Relaxed structures: amorphous Ge29As22Se27S22

A learned potential made each cell by melting and quenching, and DFT then relaxed it at 0 K.

A cell of the glass, with its volume free (22 As, 29 Ge, 22 S and 27 Se atoms), relaxed in r2SCAN+rVV10:
100
Lattice="13.8323 0 0 0 13.8323 0 0 0 13.8323" pbc="T T T"
S 5.475 12.607 0.009
Ge 5.991 0.955 0.187
Se 10.18 9.592 0.478
As 9.326 7.276 0.609
Se 7.874 4.461 0.763
Se 11.553 0.534 0.881
Ge 2.708 0.812 0.859
As 5.998 6.006 0.967
Se 8.118 0.759 1.16
Se 1.185 2.56 1.259
S 4.517 1.881 1.593
As 12.338 5.543 1.565
Ge 0.901 6.001 2.037
S 2.331 12.741 2.012
Se 1.041 8.424 2.066
Se 13.329 11.074 2.053
As 7.208 9.114 2.285
Ge 11.194 10.064 2.57
Se 4.945 9.842 2.806
Ge 12.279 13.073 2.777
As 11.586 3.766 3.11
As 6.771 6.811 3.205
Ge 7.308 0.87 3.397
Se 10.277 12.046 3.618
Se 9.626 5.061 3.729
As 4.485 7.672 3.731
Se 11.472 8.025 3.744
Se 6.285 2.983 3.812
S 6.149 12.824 3.784
S 13.481 0.717 3.994
Ge 1.633 13.449 4.04
As 2.171 5.571 4.161
S 9.228 1.245 4.555
Ge 8.421 3.325 4.778
S 3.151 0.932 5.049
As 0.889 3.609 5.02
Se 12.522 4.518 5.212
S 1.002 11.628 5.17
Se 1.162 7.428 5.377
S 8.304 8.532 5.497
Ge 4.899 13.377 5.602
Ge 10.475 8.466 5.882
Se 5.063 5.692 6.197
As 4.708 8.069 6.166
Se 11.535 10.525 6.529
S 4.212 11.481 6.615
Ge 5.575 2.793 6.893
As 11.488 1.734 6.96
Se 6.448 0.524 7.081
Se 8.075 3.951 7.08
Ge 2.056 11.868 7.129
As 1.303 4.122 7.358
As 10.917 6.58 7.45
Ge 6.959 8.339 7.45
Ge 0.944 6.571 7.594
S 7.284 10.644 7.743
As 12.399 13.359 7.753
Ge 3.762 4.913 8.049
As 9.342 2.089 8.219
S 1.248 10.142 8.336
Ge 13.302 2.738 8.358
Ge 12.812 9.748 8.359
S 2.289 13.712 8.429
As 12.782 7.319 8.85
Se 9.44 7.699 8.998
S 4.768 3.242 9.068
Ge 0.291 0.56 9.194
S 8.996 13.079 9.238
As 2.737 6.679 9.398
Ge 11.102 12.611 9.637
Se 4.45 9.493 9.824
Ge 6.421 10.811 9.751
Ge 10.071 3.67 10.01
Se 5.689 13.139 10.123
Se 12.442 3.918 10.217
S 11.842 10.574 10.242
S 1.862 4.934 10.517
Ge 9.192 5.943 10.583
Se 6.895 5.518 10.998
Ge 8.028 13.016 11.445
S 11.408 0.087 11.467
As 2.981 10.459 11.492
Se 7.872 10.514 11.557
Ge 13.774 0.417 11.725
S 9.34 2.575 11.846
Se 0.612 8.401 11.881
Ge 4.254 12.571 11.978
As 0.386 5.904 12.138
S 5.83 2.196 12.156
Se 2.839 0.698 12.276
Se 10.435 7.073 12.264
Ge 7.484 3.692 12.406
S 0.275 12.323 12.785
Ge 11.835 12.171 13.222
As 12.012 4.198 13.425
S 3.721 9.652 13.465
Ge 13.202 2.097 13.639
As 2.279 5.7 13.808
As 7.05 8.055 13.815
Ge 2.055 8.151 13.755

A cell of the glass, with its volume free (22 As, 29 Ge, 22 S and 27 Se atoms), relaxed in r2SCAN+rVV10:
100
Lattice="13.9492 0 0 0 13.9492 0 0 0 13.9492" pbc="T T T"
Se 12.356 11.887 0.032
Ge 0.606 12.836 0.133
Se 9.07 13.518 0.799
S 5.932 1.45 0.939
S 3.997 10.762 1.062
Ge 2.317 9.244 1.205
As 10.445 6.554 1.642
Se 2.912 6.962 1.555
As 4.523 3.078 1.674
Se 0.913 3.761 1.669
Ge 11.183 13.107 1.747
As 9.623 8.882 1.813
As 0.68 6.127 2.108
As 1.824 12.866 2.199
S 12.318 0.981 2.297
As 11.899 9.541 2.44
Se 8.204 3.23 2.503
As 6.542 6.356 2.604
Ge 8.753 5.478 3.016
Se 1.188 10.372 2.963
S 6.908 11.067 3.035
Se 3.701 1.533 3.323
As 6.082 4.011 3.444
Se 11.857 6.025 3.545
Ge 13.911 13.87 3.481
Ge 1.849 2.922 3.719
Ge 11.219 11.549 3.672
Ge 8.243 9.408 3.824
Se 4.438 8.655 4.246
Ge 12.496 8.199 4.401
As 0.703 5.912 4.577
As 6.572 7.625 4.736
Ge 5.425 10.723 4.672
S 4.11 12.495 4.713
Se 9.691 0.453 4.782
As 0.934 8.354 4.751
S 12.991 12.295 4.825
S 0.525 1.568 4.949
Se 2.779 4.732 4.941
Ge 9.442 5.194 5.41
As 9.655 10.761 5.411
As 8.172 12.777 5.707
Se 11.264 3.694 5.828
Se 7.741 3.711 6.301
Ge 9.537 2.162 6.398
Ge 11.531 7.934 6.699
S 6.509 10.416 6.662
Se 9.312 7.103 6.892
Ge 3.59 12.671 6.886
S 1.601 11.586 7.134
S 2.413 7.603 7.295
As 2.946 1.072 7.382
Se 5.297 1.563 7.423
S 5.332 5.73 7.496
Se 13.102 6.329 7.878
S 12.794 13.544 7.911
S 11.966 9.672 8.025
As 8.951 12.769 8.113
As 5.14 11.243 8.252
Ge 5.098 3.718 8.428
As 9.28 1.217 8.633
Ge 3.423 6.204 8.623
Ge 0.764 12.805 8.825
Se 13.22 2.838 8.987
Se 2.852 3.908 9.131
Ge 2.233 9.046 9.16
Ge 11.648 1.004 9.275
Ge 13.55 8.483 9.269
As 6.777 12.777 9.379
S 2.313 0.317 9.507
Ge 12.174 4.874 9.615
S 6.894 3.661 9.769
S 6.655 8.933 9.912
Se 9.895 4.637 9.989
As 9.985 8.252 10.421
Se 13.93 11.439 10.629
Se 3.261 7.265 10.678
Ge 7.553 10.852 10.773
Se 9.932 10.64 10.927
Ge 6.329 5.068 11.397
As 12.293 8.151 11.46
S 3.66 11.286 11.471
As 11.615 13.934 11.547
Se 13.041 5.852 11.643
Ge 6.763 7.524 11.618
S 7.793 1.235 11.816
As 12.8 2.048 12.236
Se 4.591 3.779 12.429
S 8.919 7.573 12.351
Ge 1.605 11.243 12.427
Ge 10.218 5.092 12.483
Ge 9.73 0.917 12.901
S 6.951 11.27 12.915
Ge 6.561 2.589 13.117
Ge 4.948 10.326 13.055
Se 0.807 1.116 13.194
S 7.767 4.558 13.154
S 1.244 9.152 13.166
Se 5.378 8.024 13.446
Se 10.924 2.769 13.843

A cell of the glass, with its volume free (22 As, 29 Ge, 22 S and 27 Se atoms), relaxed in r2SCAN+rVV10:
100
Lattice="13.9788 0 0 0 13.9788 0 0 0 13.9788" pbc="T T T"
Se 4.876 11.58 0.047
Ge 5.16 1.547 0.437
S 11.597 12.787 0.434
S 13.288 7.606 0.72
S 9.985 7.715 0.743
Ge 0.258 9.62 0.838
S 2.418 9.309 1.238
Se 1.508 13.171 1.275
Se 1.705 5.291 1.436
S 8.954 0.777 1.495
Se 6.526 8.766 1.883
Ge 11.067 0.318 2.02
S 12.216 2.238 2.044
Ge 7.743 10.912 2.109
Se 5.396 5.228 2.443
Ge 8.81 8.027 2.55
Ge 0.179 6.673 2.569
S 13.269 10.634 2.604
S 2.76 2.259 2.85
Ge 3.242 4.436 3.014
Se 6.382 12.441 3.228
As 6.352 2.222 3.333
Ge 7.9 0.352 3.428
S 12.42 5.59 3.483
Se 9.487 10.085 3.532
As 4.259 1.087 4.086
As 11.313 12.999 4.069
Se 8.801 6.335 4.201
Ge 0.734 10.061 4.198
Se 2.714 11.374 4.223
Ge 12.333 2.308 4.32
Se 1.414 7.798 4.254
Se 13.231 0.154 4.84
As 13.656 4.364 4.937
As 5.642 5.383 4.879
As 10.013 2.555 5.154
S 3.383 4.987 5.17
As 9.482 0.131 5.307
As 6.62 9.36 5.266
As 6.637 3.166 5.629
Ge 8.385 7.793 6.102
Se 4.656 8.321 6.189
As 4.463 2.208 6.319
Se 13.808 10.702 6.308
Ge 1.915 11.845 6.414
S 6.929 11.189 6.521
S 12.452 4.998 6.782
Se 10.539 8.505 6.849
Se 1.822 0.161 7.041
S 5.526 0.282 6.997
Ge 10.384 2.455 7.626
S 1.646 3.65 7.749
S 7.656 6.474 7.741
S 8.61 1.129 8.097
Se 12.54 1.521 8.133
Ge 5.641 7.386 8.12
Se 3.436 11.093 8.063
Se 10.858 11.947 8.244
Ge 3.822 13.431 8.182
Ge 13.475 3.696 8.334
Se 1.56 7.649 8.311
Ge 7.398 10.426 8.559
Ge 9.771 9.848 8.681
Se 4.692 5.329 8.861
Ge 2.305 5.503 8.871
Se 10.053 4.125 9.288
Ge 9.35 13.424 9.332
S 5.945 9.051 9.635
Se 7.273 12.399 9.85
S 4.296 13.895 10.299
Se 0.569 0.079 10.37
Se 13.292 4.449 10.59
As 12.603 9.837 10.721
Ge 1.55 7.946 10.822
As 6.722 2.335 10.882
Ge 9.187 2.609 11.026
S 13.196 7.798 11.147
As 10.102 9.491 11.138
Se 10.292 0.45 11.227
As 1.532 5.161 11.172
S 9.783 7.288 11.275
As 1.986 10.758 11.488
As 2.822 3.057 11.628
Ge 2.525 13.324 11.565
As 6.307 4.446 12.028
As 13.498 1.209 12.207
As 6.716 10.865 12.639
Se 6.743 0.788 12.725
As 13.855 10.971 12.73
S 4.548 7.961 12.778
S 9.906 3.531 12.916
Ge 8.549 6.785 13.172
Ge 3.423 9.858 13.297
As 1.261 2.429 13.424
As 4.406 3.799 13.416
Ge 6.656 8.505 13.373
Ge 2.849 0.575 13.767
Ge 13.662 13.275 13.753
Ge 8.023 4.382 13.936
Se 8.566 11.521 13.965

A cell of the glass, with its volume free (22 As, 29 Ge, 22 S and 27 Se atoms), relaxed in r2SCAN+rVV10:
100
Lattice="14.0329 0 0 0 14.0329 0 0 0 14.0329" pbc="T T T"
Se 0.89 3.097 0.025
S 3.978 5.251 0.401
As 7.601 2.631 0.453
S 11.753 5.743 0.526
S 8.513 6.763 0.629
Ge 1.362 7.706 0.595
Se 3.45 8.739 0.629
Ge 7.037 8.533 0.833
S 13.749 9.217 0.923
Ge 13.434 4.512 1.229
Ge 2.654 11.018 1.41
Se 11.299 13.905 1.364
Ge 8.127 4.737 1.556
Ge 8.949 13.61 1.738
S 4.843 11.803 1.854
Ge 2.735 4.399 2.206
Ge 10.597 4.636 2.177
Se 0.83 6.135 2.42
S 12.342 3.152 2.596
S 8.746 11.592 2.838
Ge 8.318 1.606 2.989
Se 4.846 2.418 2.96
S 6.284 8.491 2.969
Ge 14.025 9.689 3.094
Se 2.358 13.874 3.212
S 12.934 11.633 3.42
S 7.158 4.915 3.566
Se 2.271 9.74 3.754
As 4.351 12.672 3.833
As 6.063 0.64 3.971
Se 3.891 5.896 4.12
Ge 7.41 7.032 4.224
Se 10.821 5.518 4.382
As 9.773 7.66 4.415
As 10.149 0.72 4.498
Se 12.959 8.398 4.777
Ge 9.215 12.493 4.795
Ge 4.127 3.667 4.872
Ge 1.994 0.95 5.297
S 1.952 3.174 5.256
Ge 12.242 10.597 5.26
Se 13.68 0.684 5.718
Ge 1.932 6.717 5.826
S 7.282 12.513 6
S 10.213 10.925 6.069
Ge 2.133 11.033 6.052
Se 6.099 7.165 6.195
Ge 5.587 1.192 6.336
Se 9.136 1.806 6.405
S 5.528 3.405 6.584
Se 13.222 5.495 6.808
As 10.081 7.853 6.877
Se 3.477 0.202 6.972
S 2.713 8.922 7.015
Se 13.653 11.007 7.179
As 7.449 0.089 7.574
Se 3.147 5.596 7.644
Ge 13.372 13.374 7.622
As 10.901 5.637 7.698
Ge 7.771 7.545 7.798
As 11.164 1.936 7.869
S 11.225 13.7 8.139
S 3.98 11.741 8.777
As 1.52 8.834 8.945
As 7.453 9.687 9.023
Ge 13.861 5.573 9.117
Se 7.75 5.597 9.194
Se 0.81 13.882 9.368
As 2.137 6.439 9.585
As 11.884 6.94 9.591
Se 9.822 2.546 9.727
S 5.579 0.955 9.933
S 13.583 3.504 10.032
Ge 3.284 10.114 10.218
As 9.149 8.66 10.43
Se 12.231 11.043 10.535
Ge 4.697 12.988 10.53
Ge 5.636 9.478 10.719
Ge 11.567 3.703 10.99
As 8.166 12.113 10.963
Se 3.193 3.576 11.06
Ge 0.125 12.324 11.128
S 11.118 5.856 11.388
As 7.992 6.623 11.361
As 11.747 0.509 11.659
Ge 5.08 2.164 11.838
As 2.804 13.76 11.831
Se 5.767 7.418 11.904
As 6.052 11.576 12.038
Se 7.125 3.308 12.236
As 2.15 11.35 12.179
As 8.954 10.229 12.308
Se 0.917 6.552 12.598
As 11.326 10.758 12.781
S 13.572 13.711 12.793
Se 11.403 2.469 13.004
Ge 2.408 4.651 13.02
Ge 10.582 13.092 13.258
Se 4.37 0.592 13.52
S 8.352 13.311 13.605

A cell of the glass, with its volume free (22 As, 29 Ge, 22 S and 27 Se atoms), relaxed in r2SCAN+rVV10:
100
Lattice="14.0175 0 0 0 14.0175 0 0 0 14.0175" pbc="T T T"
Ge 3.563 1.365 0.484
Se 13.438 6.371 0.465
As 13.564 12.601 0.508
As 0.872 10.53 0.779
As 9.87 13.083 0.757
S 2.192 3.319 0.936
As 10.081 1.566 1.026
S 7.827 1.861 1.006
Ge 7.466 13.655 1.012
Se 5.04 9.732 1.248
Ge 0.209 2.538 1.34
Ge 5.465 4.977 1.428
Se 7.326 6.38 1.807
As 3.331 5.92 2.316
Se 10.512 7.469 2.387
S 3.556 0.567 2.687
As 2.629 12.578 2.8
Se 14.008 0.752 2.89
Se 13.243 4.211 2.944
Ge 4.855 11.451 2.929
Se 5.529 3.16 2.986
Se 6.73 12.918 3.147
S 7.869 9.476 3.3
Ge 10.243 1.809 3.491
Se 9.207 3.994 3.501
Ge 11.073 5.438 3.472
S 10.885 11.244 3.516
Ge 6.616 7.635 3.649
Se 4.196 7.705 3.693
As 3.498 4.069 3.999
S 13.569 8.585 3.964
Ge 11.397 9.084 4.002
Ge 12.573 2.173 4.152
S 5.024 10.411 4.912
As 8.908 0.403 5.046
S 1.325 5.858 5.174
As 1.791 12.59 5.176
Ge 8.461 9.218 5.44
Ge 10.146 12.274 5.45
Ge 13.45 6.985 5.543
S 11.699 5.587 5.596
As 2.661 0.865 5.781
As 4.614 5.448 5.788
S 7.308 7.328 5.79
S 10.598 8.772 6.024
Ge 3.913 11.893 6.147
S 13.306 1.954 6.242
As 5.017 0.047 6.272
Se 8.276 11.266 6.608
Se 5.072 3.234 6.777
S 11.935 12.568 6.782
As 1.891 8.639 6.961
Se 9.547 1.486 7.079
As 2.496 6.144 7.091
Ge 11.771 0.712 7.372
Se 13.683 7.984 7.635
As 1.488 3.2 8.1
As 1.92 0.744 8.184
Se 5.825 9.195 8.244
Ge 4.038 10.828 8.362
Ge 4.307 0.293 8.604
S 11.981 4.41 8.589
Ge 5.186 3.582 9.113
Se 2.149 9.625 9.136
S 10.067 7.045 9.317
Se 12.477 0.878 9.627
Ge 13.487 3.102 9.614
As 6.908 5.253 9.553
S 4.417 12.417 9.846
As 2.904 4.166 9.918
Se 5.782 1.49 10.037
Se 8.533 3.548 9.996
Ge 10.447 4.956 10.15
Ge 6.975 9.735 10.217
Se 7.72 11.99 10.226
Se 13.913 6.982 10.85
Ge 8.936 8.263 10.833
Ge 3.648 6.818 10.983
S 10.56 9.818 11.2
As 1.36 12.444 11.441
Se 2.584 2.442 11.539
Ge 6.062 5.996 11.774
S 5.34 9.647 11.783
Ge 0.405 3.461 11.919
Ge 9.216 11.441 11.93
S 11.289 4.632 12.143
As 13.057 11.882 12.203
Ge 11.908 6.91 12.487
S 10.019 13.435 12.542
Se 8.159 6.971 12.642
Ge 0.777 5.828 12.661
S 2.923 6.324 13.065
Se 13.244 9.726 13.25
As 2.643 11.39 13.226
Se 5.878 4.087 13.276
Se 5.873 13.209 13.323
Se 13.132 1.995 13.366
Ge 6.154 10.845 13.503
As 1.657 13.631 13.58
S 8.345 10.462 13.773

A cell of the glass, with its volume free (22 As, 29 Ge, 22 S and 27 Se atoms), relaxed in r2SCAN+rVV10:
100
Lattice="14.0526 0 0 0 14.0526 0 0 0 14.0526" pbc="T T T"
Se 3.763 5.846 0.452
Se 13.824 6.319 0.95
As 3.398 10.955 0.915
As 6.637 12.366 0.947
Ge 9.134 12.875 0.923
Se 6.983 3.927 1.541
As 0.064 9.977 1.719
Se 3.769 2 1.756
Ge 4.653 4.182 1.912
As 6.336 7.988 2.069
As 1.029 13.735 2.363
As 2.361 9.296 2.529
Se 10.725 13.685 2.457
As 8.628 7.195 2.648
Ge 6.681 10.435 2.64
As 3.267 12.777 2.613
S 7.058 0.28 3.043
Se 0.294 3.059 3.034
Ge 13.621 5.273 3.043
S 8.761 10.945 3.326
As 13.957 11.818 3.418
S 9.757 2.832 3.596
S 11.463 5.662 3.61
Ge 9.096 0.694 3.785
Ge 7.796 3.831 3.816
S 4.306 4.93 3.984
Ge 5.705 6.724 4.145
Ge 9.206 9 4.219
As 2.202 11.16 4.216
Se 11.602 9.355 4.309
S 5.364 11.013 4.409
Ge 5.284 0.949 4.573
S 0.451 6.758 4.617
As 8.012 6.034 4.768
Ge 12.3 7.222 4.93
Ge 0.009 2.5 5.348
S 12.935 0.638 5.496
S 6.648 2.77 5.529
Se 4.461 7.662 5.912
Se 9.463 14.025 6.006
Ge 5.829 9.568 6.092
Se 2.226 2.603 6.235
S 12.768 3.963 6.405
Se 8.153 9.013 6.415
Se 0.783 9.723 6.605
S 1.941 13.127 6.746
Se 5.682 13.892 6.772
Ge 7.616 1.098 6.959
Ge 0.28 5.484 7.042
Se 12.07 6.901 7.306
As 11.14 10.74 7.445
Ge 12.036 0.879 7.691
Se 8.878 4.887 7.805
Ge 1.75 0.986 7.941
Ge 12.893 9.134 7.872
Se 5.08 10.734 8.039
Ge 0.948 11.63 8.071
As 12.635 12.454 8.42
S 5.34 3.804 8.529
Ge 10.121 2.929 8.706
Se 2.404 7.583 8.766
S 13.942 1.418 9.03
S 8.219 1.584 9.024
Ge 7.098 4.979 9.305
As 9.845 10.029 9.428
Se 6.331 7.224 9.469
Ge 3.602 9.486 9.506
Se 3.457 0.763 9.563
S 2.07 4.182 9.946
As 9.663 12.46 9.995
Ge 3.936 2.995 10.089
Se 13.437 8.819 10.143
Se 2.179 11.312 10.097
S 10.224 6.888 10.539
Ge 2.955 6.154 10.64
As 12.043 12.426 10.811
Se 12.849 4.41 10.883
As 11.19 2.702 11.064
As 11.607 9.967 11.142
Ge 7.087 9.266 11.206
Se 7.596 4.249 11.489
Ge 5.251 6.57 11.708
Se 4.512 9.046 11.723
As 11.975 6.355 11.93
Ge 8.851 6.179 12.16
S 1.354 6.799 12.167
Se 4.849 2.79 12.299
Ge 8.852 12.22 12.272
S 6.775 11.439 12.806
S 7.752 7.929 13.012
S 8.915 0.208 13.18
S 10.538 3.164 13.184
S 2.666 13.845 13.172
Se 0.917 3.06 13.339
Ge 3 1.973 13.547
As 10.524 5.321 13.722
Ge 1.56 5.299 13.79
As 1.205 10.988 13.836
Se 10.276 11.109 13.862
As 0.598 13.376 14.008
